Relaxed structures: Fm-3m KCl(110) on I-42d AgInSe2(101)

3 cells of KCl(110) on 2 of AgInSe2(101), with [001] along [010]; the film is strained by +0.3% and −1.8% in the plane and +0.2% along its normal. The learned potential PET-MAD placed the film on the substrate, for up to three pairs of terminations. DFT then relaxed up to 6 Å on each side of the interface, with the rest of the substrate held and the rest of the film rigid, and the same atoms of each slab alone.

The interface (20 Ag, 27 Cl, 20 In, 27 K and 40 Se atoms), relaxed in r2SCAN+rVV10:
134
Lattice="6.1283 0 0 0 13.278 0 0 0 60.48" pbc="T T F"
Se 4.161 1.218 7.258
Se 1.097 7.857 7.258
Ag 2.943 6.378 7.963
Ag 6.007 13.017 7.963
Ag 5.814 2.544 8.685
Ag 2.75 9.183 8.685
Se 4.758 5.061 9.029
Se 1.694 11.7 9.029
In 3.163 0.571 9.527
In 0.099 7.21 9.527
Se 1.633 2.544 10.353
Se 4.698 9.183 10.353
In 3.084 4.623 10.989
In 0.02 11.262 10.989
Se 1.527 6.586 11.632
Se 4.592 13.225 11.632
Ag 0 1.964 12.343
Ag 3.064 8.603 12.343
Se 4.564 3.978 13.022
Se 1.5 10.617 13.022
Ag 0 5.991 13.702
Ag 3.064 12.63 13.702
Se 1.532 1.38 14.41
Se 4.596 8.019 14.41
In 3.064 3.378 15.061
In 0 10.017 15.061
Se 1.565 5.392 15.741
Se 4.629 12.031 15.741
In 0 0.766 16.42
In 3.064 7.405 16.42
Se 4.596 2.764 17.071
Se 1.532 9.403 17.071
Ag 0 4.793 17.779
Ag 3.064 11.432 17.779
Se 1.5 0.167 18.459
Se 4.564 6.806 18.459
Ag 3.064 2.18 19.138
Ag 0 8.819 19.138
Se 1.532 4.209 19.847
Se 4.596 10.848 19.847
In 3.064 6.207 20.498
In 0 12.846 20.498
Se 4.629 1.581 21.177
Se 1.565 8.22 21.177
In 0 3.595 21.857
In 3.064 10.234 21.857
Se 4.596 5.593 22.507
Se 1.532 12.232 22.507
Ag 3.064 0.982 23.216
Ag 0 7.621 23.216
Se 1.5 2.995 23.895
Se 4.564 9.634 23.895
Ag 3.064 5.009 24.575
Ag 0 11.648 24.575
Se 4.596 0.398 25.283
Se 1.532 7.037 25.283
In 0 2.396 25.934
In 3.064 9.035 25.934
Se 4.629 4.41 26.614
Se 1.565 11.049 26.614
In 0 6.423 27.293
In 3.064 13.062 27.293
Se 1.532 1.782 27.944
Se 4.596 8.421 27.944
Ag 2.976 3.865 28.692
Ag 0.077 10.399 28.708
Se 4.563 12.403 29.288
Se 1.48 5.921 29.37
Ag 0.154 0.949 30.068
Ag 3.326 7.708 30.134
Se 4.867 3.214 30.435
Se 1.608 9.711 30.737
In 3.044 11.814 31.316
In 6.091 5.357 31.44
In 2.662 2.701 31.58
Se 1.584 0.474 32.208
Se 4.554 7.21 32.395
In 5.979 9.386 32.6
Se 1.586 4.353 33.129
Se 4.717 11.512 33.22
Cl 0.754 9.174 34.977
K 3.129 0.943 35.445
K 3.201 5.536 35.635
K 3.663 9.686 35.635
Cl 0.07 0.976 35.719
Cl 0.073 5.552 35.87
K 0.135 3.203 37.742
Cl 3.195 3.181 37.723
Cl 3.272 11.946 37.687
K 0.218 12.132 37.766
K 0.289 7.618 37.91
Cl 3.338 7.697 37.873
K 3.251 0.991 39.93
Cl 0.188 0.976 40.026
K 3.276 5.369 39.971
Cl 0.207 9.9 39.969
K 3.273 9.875 40.038
Cl 0.212 5.416 40.066
K 0.202 3.209 42.208
Cl 3.266 3.209 42.208
K 0.202 7.635 42.208
Cl 3.266 7.635 42.208
K 0.202 12.061 42.208
Cl 3.266 12.061 42.208
Cl 0.202 0.996 44.419
K 3.266 0.996 44.419
Cl 0.202 5.422 44.419
K 3.266 5.422 44.419
Cl 0.202 9.848 44.419
K 3.266 9.848 44.419
K 0.202 3.209 46.63
Cl 3.266 3.209 46.63
K 0.202 7.635 46.63
Cl 3.266 7.635 46.63
K 0.202 12.061 46.63
Cl 3.266 12.061 46.63
Cl 0.202 0.996 48.842
K 3.266 0.996 48.842
Cl 0.202 5.422 48.842
K 3.266 5.422 48.842
Cl 0.202 9.848 48.842
K 3.266 9.848 48.842
K 0.205 3.211 51.083
Cl 3.27 3.21 51.075
K 0.205 7.637 51.083
Cl 3.27 7.636 51.075
K 0.205 12.063 51.083
Cl 3.27 12.062 51.075
Cl 0.201 1 53.222
K 3.264 0.992 53.169
Cl 0.201 5.426 53.222
K 3.264 5.418 53.169
K 3.264 9.844 53.169
Cl 0.201 9.852 53.222

The strained slab of Fm-3m KCl(110) alone (27 Cl and 27 K atoms), relaxed in r2SCAN+rVV10:
54
Lattice="6.1283 0 0 0 13.278 0 0 0 30.72" pbc="T T F"
Cl 0.19 0.996 6.565
K 3.251 0.996 6.641
Cl 0.169 5.415 6.553
K 3.229 5.408 6.63
K 3.285 9.849 6.629
Cl 0.223 9.854 6.556
K 0.184 3.211 8.691
Cl 3.248 3.211 8.741
K 0.2 7.637 8.684
Cl 3.262 7.634 8.728
K 0.207 12.06 8.698
Cl 3.269 12.059 8.739
Cl 0.2 0.998 10.944
Cl 0.199 5.425 10.94
Cl 0.198 9.847 10.943
K 3.266 0.996 10.968
K 3.264 5.424 10.968
K 3.263 9.845 10.963
K 0.202 3.209 13.153
Cl 3.266 3.209 13.153
K 0.202 7.635 13.153
Cl 3.266 7.635 13.153
K 0.202 12.061 13.153
Cl 3.266 12.061 13.153
Cl 0.202 0.996 15.364
K 3.266 0.996 15.364
Cl 0.202 5.422 15.364
K 3.266 5.422 15.364
Cl 0.202 9.848 15.364
K 3.266 9.848 15.364
K 0.202 3.209 17.575
Cl 3.266 3.209 17.575
K 0.202 7.635 17.575
Cl 3.266 7.635 17.575
K 0.202 12.061 17.575
Cl 3.266 12.061 17.575
Cl 0.202 0.996 19.787
K 3.266 0.996 19.787
Cl 0.202 5.422 19.787
K 3.266 5.422 19.787
Cl 0.202 9.848 19.787
K 3.266 9.848 19.787
K 0.205 3.211 22.028
Cl 3.27 3.21 22.02
K 0.205 7.637 22.028
Cl 3.27 7.636 22.02
K 0.205 12.063 22.028
Cl 3.27 12.062 22.02
K 3.264 0.992 24.114
K 3.264 5.418 24.114
K 3.264 9.844 24.114
Cl 0.201 1 24.167
Cl 0.201 5.426 24.167
Cl 0.201 9.852 24.167

The interface (20 Ag, 27 Cl, 20 In, 27 K and 40 Se atoms), relaxed in r2SCAN+rVV10:
134
Lattice="6.1283 0 0 0 13.278 0 0 0 60.48" pbc="T T F"
Se 4.744 5.175 7.313
Se 1.68 11.814 7.313
Se 1.494 2.68 8.224
Se 4.558 9.319 8.224
In 2.665 0.447 8.601
In 5.729 7.086 8.601
In 3.045 4.545 9.124
In 6.109 11.184 9.124
Se 4.777 0.036 9.974
Se 1.713 6.675 9.974
Ag 0.228 2.178 10.457
Ag 3.292 8.817 10.457
Se 4.532 3.963 11.208
Se 1.468 10.602 11.208
Ag 6.113 5.971 11.851
Ag 3.049 12.61 11.851
Se 1.532 1.38 12.609
Se 4.596 8.019 12.609
In 3.064 3.378 13.259
In 0 10.017 13.259
Se 1.565 5.392 13.939
Se 4.629 12.031 13.939
In 0 0.766 14.618
In 3.064 7.405 14.618
Se 4.596 2.764 15.269
Se 1.532 9.403 15.269
Ag 0 4.793 15.978
Ag 3.064 11.432 15.978
Se 1.5 0.167 16.657
Se 4.564 6.806 16.657
Ag 3.064 2.18 17.337
Ag 0 8.819 17.337
Se 1.532 4.209 18.045
Se 4.596 10.848 18.045
In 3.064 6.207 18.696
In 0 12.846 18.696
Se 4.629 1.581 19.375
Se 1.565 8.22 19.375
In 0 3.595 20.055
In 3.064 10.234 20.055
Se 4.596 5.593 20.706
Se 1.532 12.232 20.706
Ag 3.064 0.982 21.414
Ag 0 7.621 21.414
Se 1.5 2.995 22.094
Se 4.564 9.634 22.094
Ag 3.064 5.009 22.773
Ag 0 11.648 22.773
Se 4.596 0.398 23.482
Se 1.532 7.037 23.482
In 0 2.396 24.132
In 3.064 9.035 24.132
Se 4.629 4.41 24.812
Se 1.565 11.049 24.812
In 0 6.423 25.492
In 3.064 13.062 25.492
Se 1.532 1.782 26.142
Se 4.596 8.421 26.142
Ag 3.064 3.811 26.851
Ag 0 10.45 26.851
Se 1.5 5.824 27.53
Se 4.564 12.463 27.53
Ag 0 1.198 28.21
Ag 3.064 7.837 28.21
Se 4.582 3.206 28.922
Se 1.609 9.931 28.85
In 0.031 5.156 29.574
In 3.061 11.966 29.591
Se 4.75 7.274 30.138
Se 1.467 0.601 30.358
In 0.08 9.334 30.864
In 3.105 2.56 30.965
Se 4.801 11.473 31.504
Se 1.637 4.667 31.557
Ag 2.721 7.152 31.658
Ag 3.021 10 32.377
Ag 0.107 0.427 32.635
Ag 0.016 3.391 33.048
Se 1.139 8.578 33.065
Se 4.1 1.904 33.196
Cl 0.425 12.844 35.131
K 3.455 12.733 35.304
K 3.355 4.04 35.574
Cl 0.322 4.092 35.59
K 2.865 8.358 35.823
Cl 5.856 8.368 36.034
K 0.3 1.709 37.567
Cl 3.365 1.686 37.587
K 0.124 10.742 37.724
Cl 3.176 10.753 37.694
Cl 3.155 6.101 37.839
K 0.099 6.133 37.907
Cl 0.205 3.869 39.944
K 3.28 8.435 39.933
Cl 0.205 12.882 39.921
K 3.269 12.861 39.948
K 3.269 3.89 39.95
Cl 0.217 8.448 39.991
K 0.216 1.759 42.155
Cl 3.28 1.759 42.155
K 0.216 6.185 42.155
Cl 3.28 6.185 42.155
K 0.216 10.611 42.155
Cl 3.28 10.611 42.155
Cl 0.216 3.972 44.366
K 3.28 3.972 44.366
Cl 0.216 8.398 44.366
K 3.28 8.398 44.366
Cl 0.216 12.824 44.366
K 3.28 12.824 44.366
K 0.216 1.759 46.577
Cl 3.28 1.759 46.577
K 0.216 6.185 46.577
Cl 3.28 6.185 46.577
K 0.216 10.611 46.577
Cl 3.28 10.611 46.577
Cl 0.216 3.972 48.789
K 3.28 3.972 48.789
Cl 0.216 8.398 48.789
K 3.28 8.398 48.789
Cl 0.216 12.824 48.789
K 3.28 12.824 48.789
K 0.219 1.761 51.031
Cl 3.284 1.759 51.022
K 0.219 6.187 51.031
Cl 3.284 6.185 51.022
K 0.219 10.613 51.031
Cl 3.284 10.611 51.022
K 3.278 3.968 53.116
K 3.278 8.394 53.116
K 3.278 12.82 53.116
Cl 0.216 3.976 53.169
Cl 0.216 8.402 53.169
Cl 0.216 12.828 53.169
